Relaxed surfaces of Zr2Hf2O (Cmce)

Miller indices refer to the conventional cell with roughly a = 6.4 Å, b = 11.2 Å, c = 5.2 Å. A slab's termination, or an adsorbate's site, needn't be the most stable one. Unless it was free, the lattice is the bulk crystal's, which may come from another functional.

A (221) slab (32 Hf, 16 O and 32 Zr atoms), relaxed in RPBE:
80
Lattice="12.2554 0 0 -3.4663 12.6199 0 0 0 24.964" pbc="T T F"
O 10.817 1.419 7.8
Zr 8.964 0.784 8.504
Zr 1.986 3.98 8.61
O 6.13 5.104 8.559
Zr 0.218 10.259 8.625
O 4.369 11.437 8.564
Hf 2.825 0.813 8.671
Hf 8.075 4.006 8.726
Hf 1.066 7.114 8.651
Zr 7.17 7.174 8.656
Hf 6.375 10.305 8.74
Zr 11.967 0.007 8.929
Hf 11.173 3.122 8.907
Hf 4.118 6.18 9.033
Zr 10.222 6.28 8.987
Hf 9.403 9.372 9.027
Zr 3.261 9.475 9.033
Hf 2.361 12.497 9.043
Zr 4.999 3.162 9.063
O 3.057 2.567 10.022
O 1.335 8.868 10.007
Zr 1.065 2.02 10.987
Hf 7.218 2.03 10.978
Hf 0.273 5.215 10.98
Zr 6.364 5.169 11.036
Zr -0.639 8.319 11.035
Hf 5.466 8.326 10.988
Hf -1.453 11.511 10.989
Zr 4.619 11.455 11.028
O 12.239 0.007 11.205
O 10.513 6.311 11.236
Hf 10.236 1.114 11.417
Hf 8.536 7.46 11.412
Hf 1.575 10.634 11.433
Zr 4.127 1.168 11.489
Hf 3.314 4.316 11.457
Zr 9.436 4.296 11.454
Zr 2.411 7.485 11.47
Zr 7.692 10.612 11.474
O 7.455 3.757 12.476
O 5.715 10.066 12.488
Zr 0.254 0.035 13.475
Hf 6.401 0.09 13.547
Hf -0.66 3.189 13.531
Zr 5.478 3.211 13.49
Zr -1.497 6.338 13.494
Hf -2.399 9.507 13.507
Zr 3.734 9.527 13.51
Hf 4.634 6.363 13.552
O 2.657 7.512 13.728
O 4.397 1.196 13.759
Zr 8.551 2.368 13.936
Zr 1.554 5.504 13.929
Zr 6.806 8.655 13.928
Hf 2.367 2.312 13.975
Hf 7.704 5.497 13.976
Hf 0.642 8.608 13.984
Zr -0.151 11.803 13.977
Hf 5.952 11.793 13.986
O -2.142 11.256 14.942
O -0.421 4.955 14.957
Hf 10.809 1.326 15.921
Zr 9.909 4.348 15.931
Hf 3.767 4.451 15.937
Hf 9.051 7.643 15.931
Zr 8.171 10.662 15.902
Zr 4.669 1.196 16.035
Zr 2.948 7.543 15.977
Hf 1.997 10.701 16.057
Hf 6.795 3.519 16.224
Hf 5.095 9.817 16.238
Hf 1.556 0.39 16.293
Zr 0.696 3.564 16.339
Zr 6 6.649 16.308
Hf -0.151 6.709 16.313
O 8.801 2.386 16.4
O 7.04 8.719 16.405
Zr -1.072 9.844 16.354
Zr 7.672 0.419 16.46
O 2.353 12.404 17.164

A (221) slab with H added as an adsorbate (1 H, 32 Hf, 16 O and 32 Zr atoms), relaxed in RPBE with the first 41 atoms held:
81
Lattice="12.2554 0 0 -3.4663 12.6199 0 0 0 24.964" pbc="T T F"
O 10.817 1.419 6.55
Zr 8.964 0.784 7.254
O 6.13 5.104 7.309
O 4.369 11.437 7.314
Hf 2.825 0.813 7.421
Zr 1.986 3.98 7.36
Hf 1.066 7.114 7.401
Zr 7.17 7.174 7.406
Zr 0.218 10.259 7.375
Hf 8.075 4.006 7.476
Hf 6.375 10.305 7.49
Zr 11.967 0.007 7.679
Hf 11.173 3.122 7.657
Zr 10.222 6.28 7.737
Zr 4.999 3.162 7.813
Hf 4.118 6.18 7.783
Hf 9.403 9.372 7.777
Zr 3.261 9.475 7.783
Hf 2.361 12.497 7.793
O 3.057 2.567 8.772
O 1.335 8.868 8.757
Zr 1.065 2.02 9.737
Hf 7.218 2.03 9.728
Hf 0.273 5.215 9.73
Hf 5.466 8.326 9.738
Hf -1.453 11.511 9.739
Zr 6.364 5.169 9.786
Zr -0.639 8.319 9.785
Zr 4.619 11.455 9.778
O 12.239 0.007 9.955
O 10.513 6.311 9.986
Hf 10.236 1.114 10.167
Zr 4.127 1.168 10.239
Hf 3.314 4.316 10.207
Zr 9.436 4.296 10.204
Zr 2.411 7.485 10.22
Hf 8.536 7.46 10.162
Hf 1.575 10.634 10.183
Zr 7.692 10.612 10.224
O 7.455 3.757 11.226
O 5.715 10.066 11.238
Zr 0.253 0.034 12.222
Zr 5.486 3.21 12.249
Zr -1.491 6.335 12.241
Hf 6.396 0.086 12.288
Hf -0.662 3.185 12.279
Hf 4.647 6.368 12.31
Hf -2.399 9.507 12.255
Zr 3.73 9.532 12.251
O 4.393 1.203 12.512
O 2.659 7.51 12.473
Hf 2.372 2.301 12.72
Zr 8.554 2.36 12.675
Zr 1.557 5.508 12.671
Hf 7.702 5.491 12.729
Hf 0.641 8.609 12.736
Zr 6.801 8.657 12.675
Zr -0.149 11.799 12.729
Hf 5.95 11.796 12.733
O -0.409 4.952 13.703
O -2.144 11.257 13.692
Zr 8.168 10.658 14.644
Hf 10.806 1.329 14.665
Zr 9.918 4.357 14.675
Hf 3.772 4.454 14.653
Zr 2.964 7.55 14.714
Hf 9.063 7.635 14.67
Zr 4.682 1.18 14.783
Hf 1.997 10.69 14.804
Hf 1.556 0.398 15.034
Hf 6.828 3.521 14.996
Hf 5.091 9.822 14.987
O 8.778 2.392 15.135
Zr 0.717 3.57 15.091
Hf -0.14 6.707 15.061
Zr 6.03 6.666 15.098
O 7.019 8.708 15.132
Zr -1.073 9.842 15.101
Zr 7.673 0.415 15.202
H 5.457 4.8 15.921
O 2.345 12.399 15.906

A (221) slab with H added as an adsorbate (1 H, 32 Hf, 16 O and 32 Zr atoms), relaxed in RPBE with the first 41 atoms held:
81
Lattice="12.2554 0 0 -3.4663 12.6199 0 0 0 24.964" pbc="T T F"
O 10.817 1.419 6.55
Zr 8.964 0.784 7.254
O 6.13 5.104 7.309
O 4.369 11.437 7.314
Hf 2.825 0.813 7.421
Zr 1.986 3.98 7.36
Hf 1.066 7.114 7.401
Zr 7.17 7.174 7.406
Zr 0.218 10.259 7.375
Hf 8.075 4.006 7.476
Hf 6.375 10.305 7.49
Zr 11.967 0.007 7.679
Hf 11.173 3.122 7.657
Zr 10.222 6.28 7.737
Zr 4.999 3.162 7.813
Hf 4.118 6.18 7.783
Hf 9.403 9.372 7.777
Zr 3.261 9.475 7.783
Hf 2.361 12.497 7.793
O 3.057 2.567 8.772
O 1.335 8.868 8.757
Zr 1.065 2.02 9.737
Hf 7.218 2.03 9.728
Hf 0.273 5.215 9.73
Hf 5.466 8.326 9.738
Hf -1.453 11.511 9.739
Zr 6.364 5.169 9.786
Zr -0.639 8.319 9.785
Zr 4.619 11.455 9.778
O 12.239 0.007 9.955
O 10.513 6.311 9.986
Hf 10.236 1.114 10.167
Zr 4.127 1.168 10.239
Hf 3.314 4.316 10.207
Zr 9.436 4.296 10.204
Zr 2.411 7.485 10.22
Hf 8.536 7.46 10.162
Hf 1.575 10.634 10.183
Zr 7.692 10.612 10.224
O 7.455 3.757 11.226
O 5.715 10.066 11.238
Zr 0.253 0.036 12.224
Zr 5.472 3.213 12.228
Zr -1.491 6.337 12.24
Hf 6.398 0.091 12.297
Hf -0.659 3.189 12.279
Hf 4.641 6.372 12.292
Hf -2.397 9.507 12.256
Zr 3.734 9.53 12.256
O 4.391 1.2 12.511
O 2.66 7.516 12.492
Hf 2.357 2.304 12.718
Zr 8.552 2.372 12.68
Zr 1.565 5.495 12.673
Hf 7.702 5.499 12.723
Hf 0.639 8.61 12.734
Zr 6.807 8.663 12.684
Zr -0.148 11.804 12.73
Hf 5.952 11.801 12.732
O -0.415 4.957 13.707
O -2.142 11.256 13.692
Zr 8.171 10.665 14.647
Hf 10.81 1.326 14.672
Zr 9.917 4.349 14.676
Hf 3.783 4.478 14.701
Zr 2.974 7.526 14.733
Hf 9.058 7.644 14.678
Zr 4.67 1.205 14.784
Hf 1.999 10.714 14.81
Hf 1.555 0.39 15.044
Hf 6.797 3.523 14.966
Hf 5.093 9.835 14.983
Zr 0.717 3.562 15.074
Hf -0.144 6.709 15.054
Zr 5.952 6.676 15.097
O 7.034 8.705 15.145
Zr -1.072 9.841 15.101
Zr 7.666 0.432 15.212
O 8.801 2.399 15.157
H 4.063 6.143 15.948
O 2.344 12.416 15.917

A (041) slab (32 Hf, 16 O and 32 Zr atoms), relaxed in RPBE:
80
Lattice="12.2554 0 0 3.5215 12.6581 0 0 0 24.9339" pbc="T T F"
O 12.12 0.037 7.859
Hf 10.278 0.55 8.549
Zr 4.154 0.539 8.635
O 3.079 2.556 8.557
Zr 5.007 3.738 8.643
Zr 5.889 6.874 8.64
Hf 12.012 6.886 8.632
O 4.843 8.877 8.554
Zr 6.808 10.044 8.634
Hf 11.197 3.736 8.695
Hf 12.94 10.005 8.699
Zr 1.135 1.403 8.89
Zr 3.772 10.87 8.891
Hf 7.092 1.442 9.027
Hf 8.074 4.578 8.999
Hf 8.857 7.759 9.037
Hf 9.85 10.893 9.015
Zr 1.941 4.562 9.082
Zr 2.827 7.744 9.078
O 6.137 5.116 9.999
O 7.894 11.438 10.008
Hf 5.875 12.001 10.944
Hf 3.377 2.47 11.006
Zr 9.42 2.507 10.997
Zr 10.29 5.648 11.017
Hf 4.169 5.664 11.02
Hf 5.144 8.799 11.001
Zr 11.173 8.837 11.021
Zr 12.055 11.979 11.001
O 7.432 1.342 11.23
O 9.192 7.672 11.248
Zr 5.463 0.161 11.449
Hf 12.51 3.31 11.418
Zr 6.362 3.365 11.446
Hf 13.303 6.529 11.421
Hf 14.278 9.693 11.413
Hf 11.558 0.193 11.468
Zr 7.24 6.487 11.459
Zr 8.124 9.698 11.463
O 10.521 3.883 12.466
O 12.285 10.229 12.468
Zr 1.566 1.293 13.485
Hf 7.726 1.261 13.466
Zr 2.426 4.414 13.471
Hf 8.527 4.419 13.521
Zr 3.309 7.626 13.475
Hf 9.502 7.583 13.513
Zr 4.188 10.747 13.488
Hf 10.295 10.802 13.516
O 11.852 0.113 13.704
O 13.613 6.44 13.686
Zr 10.751 2.133 13.933
Hf 5.406 5.313 13.933
Zr 11.632 5.276 13.912
Hf 6.38 8.448 13.914
Zr 12.515 8.464 13.917
Hf 7.173 11.642 13.928
Zr 13.385 11.605 13.937
Hf 4.675 2.111 13.989
O 2.656 2.674 14.926
O 4.413 8.997 14.935
Hf 12.192 0.012 15.907
Hf 12.955 3.219 15.918
Zr 7.723 6.368 15.856
Hf 13.949 6.353 15.897
Hf 14.731 9.534 15.935
Zr 8.609 9.55 15.852
Zr 5.894 0.051 16.044
Zr 6.778 3.242 16.043
Hf 9.865 4.108 16.235
Hf 11.609 10.377 16.239
Zr 2.874 0.915 16.299
Zr 3.742 4.068 16.3
Zr 4.661 7.239 16.294
Hf 10.793 7.226 16.302
Zr 5.543 10.374 16.291
Hf 9.006 0.904 16.385
O 5.707 5.235 16.38
O 7.471 11.556 16.377
O 7.164 1.417 17.075

A (041) slab with H added as an adsorbate (1 H, 32 Hf, 16 O and 32 Zr atoms), relaxed in RPBE with the first 41 atoms held:
81
Lattice="12.2554 0 0 3.5215 12.6581 0 0 0 24.9339" pbc="T T F"
O 12.12 0.037 6.609
Hf 10.278 0.55 7.299
O 3.079 2.556 7.307
O 4.843 8.877 7.304
Zr 4.154 0.539 7.385
Zr 5.007 3.738 7.393
Hf 11.197 3.736 7.445
Zr 5.889 6.874 7.39
Hf 12.012 6.886 7.382
Zr 6.808 10.044 7.384
Hf 12.94 10.005 7.449
Zr 1.135 1.403 7.64
Zr 3.772 10.87 7.641
Hf 8.074 4.578 7.749
Hf 7.092 1.442 7.777
Zr 1.941 4.562 7.832
Zr 2.827 7.744 7.828
Hf 8.857 7.759 7.787
Hf 9.85 10.893 7.765
O 6.137 5.116 8.749
O 7.894 11.438 8.758
Zr 9.42 2.507 9.747
Hf 5.875 12.001 9.694
Hf 3.377 2.47 9.756
Zr 10.29 5.648 9.767
Hf 4.169 5.664 9.77
Hf 5.144 8.799 9.751
Zr 11.173 8.837 9.771
Zr 12.055 11.979 9.751
O 7.432 1.342 9.98
O 9.192 7.672 9.998
Zr 5.463 0.161 10.199
Hf 11.558 0.193 10.218
Hf 12.51 3.31 10.168
Zr 6.362 3.365 10.196
Zr 7.24 6.487 10.209
Hf 13.303 6.529 10.171
Zr 8.124 9.698 10.213
Hf 14.278 9.693 10.163
O 10.521 3.883 11.216
O 12.285 10.229 11.218
Zr 1.566 1.3 12.226
Hf 7.725 1.261 12.213
Zr 2.423 4.408 12.213
Zr 3.313 7.614 12.234
Zr 4.197 10.756 12.248
Hf 8.527 4.419 12.273
Hf 9.502 7.582 12.262
Hf 10.291 10.805 12.267
O 13.613 6.44 12.432
O 11.85 0.114 12.451
Hf 4.673 2.112 12.736
Zr 10.751 2.135 12.685
Hf 5.403 5.308 12.679
Zr 11.633 5.275 12.664
Hf 6.38 8.45 12.675
Zr 12.519 8.46 12.662
Hf 7.172 11.648 12.673
Zr 13.388 11.608 12.684
O 2.653 2.675 13.675
O 4.419 8.994 13.657
Hf 13.96 6.343 14.647
Zr 7.724 6.366 14.604
Zr 8.608 9.548 14.597
Hf 12.204 0.017 14.655
Hf 12.957 3.219 14.669
Hf 14.745 9.528 14.663
Zr 5.885 0.053 14.783
Zr 6.772 3.241 14.786
Zr 2.87 0.913 15.046
Zr 3.739 4.07 15.046
Hf 9.864 4.11 14.989
Hf 10.803 7.23 15.048
Hf 11.628 10.372 14.99
Hf 9.009 0.9 15.132
O 5.688 5.249 15.109
Zr 4.672 7.249 15.087
Zr 5.547 10.36 15.082
O 7.447 11.551 15.105
O 7.163 1.415 15.811
H 4.109 9.085 16.072

A (041) slab with H added as an adsorbate (1 H, 32 Hf, 16 O and 32 Zr atoms), relaxed in RPBE with the first 41 atoms held:
81
Lattice="12.2554 0 0 3.5215 12.6581 0 0 0 24.9339" pbc="T T F"
O 12.12 0.037 6.609
Hf 10.278 0.55 7.299
O 3.079 2.556 7.307
O 4.843 8.877 7.304
Zr 4.154 0.539 7.385
Zr 5.007 3.738 7.393
Hf 11.197 3.736 7.445
Zr 5.889 6.874 7.39
Hf 12.012 6.886 7.382
Zr 6.808 10.044 7.384
Hf 12.94 10.005 7.449
Zr 1.135 1.403 7.64
Zr 3.772 10.87 7.641
Hf 8.074 4.578 7.749
Hf 7.092 1.442 7.777
Zr 1.941 4.562 7.832
Zr 2.827 7.744 7.828
Hf 8.857 7.759 7.787
Hf 9.85 10.893 7.765
O 6.137 5.116 8.749
O 7.894 11.438 8.758
Zr 9.42 2.507 9.747
Hf 5.875 12.001 9.694
Hf 3.377 2.47 9.756
Zr 10.29 5.648 9.767
Hf 4.169 5.664 9.77
Hf 5.144 8.799 9.751
Zr 11.173 8.837 9.771
Zr 12.055 11.979 9.751
O 7.432 1.342 9.98
O 9.192 7.672 9.998
Zr 5.463 0.161 10.199
Hf 11.558 0.193 10.218
Hf 12.51 3.31 10.168
Zr 6.362 3.365 10.196
Zr 7.24 6.487 10.209
Hf 13.303 6.529 10.171
Zr 8.124 9.698 10.213
Hf 14.278 9.693 10.163
O 10.521 3.883 11.216
O 12.285 10.229 11.218
Zr 1.576 1.297 12.224
Hf 7.728 1.263 12.215
Zr 2.433 4.415 12.227
Zr 3.316 7.621 12.231
Zr 4.193 10.738 12.226
Hf 8.527 4.42 12.272
Hf 9.504 7.579 12.26
Hf 10.294 10.8 12.257
O 13.616 6.44 12.439
O 11.841 0.116 12.458
Hf 4.688 2.123 12.735
Zr 10.743 2.131 12.677
Hf 5.417 5.311 12.681
Zr 11.635 5.276 12.661
Hf 6.385 8.437 12.66
Zr 12.517 8.464 12.666
Hf 7.168 11.645 12.694
Zr 13.375 11.614 12.683
O 2.668 2.668 13.692
O 4.427 8.997 13.703
Hf 12.199 0.009 14.625
Zr 7.728 6.366 14.616
Zr 8.61 9.547 14.595
Hf 12.957 3.218 14.659
Hf 13.937 6.357 14.652
Hf 14.731 9.534 14.674
Zr 5.906 0.058 14.779
Zr 6.783 3.243 14.806
Hf 9.865 4.104 14.99
Hf 11.606 10.38 14.992
Zr 2.886 0.93 15.053
Hf 9.015 0.91 15.145
Zr 3.745 4.082 15.057
O 5.711 5.236 15.149
Zr 4.657 7.226 15.05
Hf 10.79 7.225 15.053
Zr 5.544 10.356 15.05
O 7.487 11.555 15.108
O 7.165 1.419 15.829
H 5.021 12.227 15.933

A (041) slab with H added as an adsorbate (1 H, 32 Hf, 16 O and 32 Zr atoms), relaxed in RPBE with the first 41 atoms held:
81
Lattice="12.2554 0 0 3.5215 12.6581 0 0 0 24.9339" pbc="T T F"
O 12.12 0.037 6.609
Hf 10.278 0.55 7.299
O 3.079 2.556 7.307
O 4.843 8.877 7.304
Zr 4.154 0.539 7.385
Zr 5.007 3.738 7.393
Hf 11.197 3.736 7.445
Zr 5.889 6.874 7.39
Hf 12.012 6.886 7.382
Zr 6.808 10.044 7.384
Hf 12.94 10.005 7.449
Zr 1.135 1.403 7.64
Zr 3.772 10.87 7.641
Hf 8.074 4.578 7.749
Hf 7.092 1.442 7.777
Zr 1.941 4.562 7.832
Zr 2.827 7.744 7.828
Hf 8.857 7.759 7.787
Hf 9.85 10.893 7.765
O 6.137 5.116 8.749
O 7.894 11.438 8.758
Zr 9.42 2.507 9.747
Hf 5.875 12.001 9.694
Hf 3.377 2.47 9.756
Zr 10.29 5.648 9.767
Hf 4.169 5.664 9.77
Hf 5.144 8.799 9.751
Zr 11.173 8.837 9.771
Zr 12.055 11.979 9.751
O 7.432 1.342 9.98
O 9.192 7.672 9.998
Zr 5.463 0.161 10.199
Hf 11.558 0.193 10.218
Hf 12.51 3.31 10.168
Zr 6.362 3.365 10.196
Zr 7.24 6.487 10.209
Hf 13.303 6.529 10.171
Zr 8.124 9.698 10.213
Hf 14.278 9.693 10.163
O 10.521 3.883 11.216
O 12.285 10.229 11.218
Zr 1.562 1.292 12.237
Hf 7.721 1.264 12.217
Zr 2.424 4.415 12.221
Zr 3.313 7.618 12.216
Zr 4.173 10.741 12.247
Hf 8.53 4.419 12.271
Hf 9.507 7.584 12.26
Hf 10.29 10.798 12.268
O 13.613 6.436 12.45
O 11.845 0.109 12.457
Hf 4.672 2.105 12.736
Zr 10.753 2.135 12.685
Hf 5.42 5.31 12.685
Zr 11.631 5.279 12.664
Hf 6.375 8.447 12.673
Zr 12.532 8.474 12.661
Hf 7.168 11.639 12.676
Zr 13.373 11.616 12.682
O 2.654 2.677 13.675
O 4.407 8.991 13.713
Zr 7.743 6.353 14.61
Zr 8.603 9.54 14.606
Hf 12.188 0.025 14.659
Hf 12.952 3.219 14.673
Hf 13.973 6.39 14.658
Hf 14.724 9.529 14.698
Zr 5.885 0.048 14.793
Zr 6.773 3.234 14.79
Zr 3.742 4.066 15.041
Hf 9.867 4.107 14.99
Hf 10.805 7.225 15.041
Zr 5.553 10.382 15.039
Hf 11.614 10.372 14.982
Zr 2.871 0.919 15.053
Hf 9.001 0.895 15.134
O 5.711 5.251 15.119
Zr 4.642 7.213 15.062
O 7.461 11.558 15.129
O 7.16 1.414 15.823
H 2.757 7.795 15.843
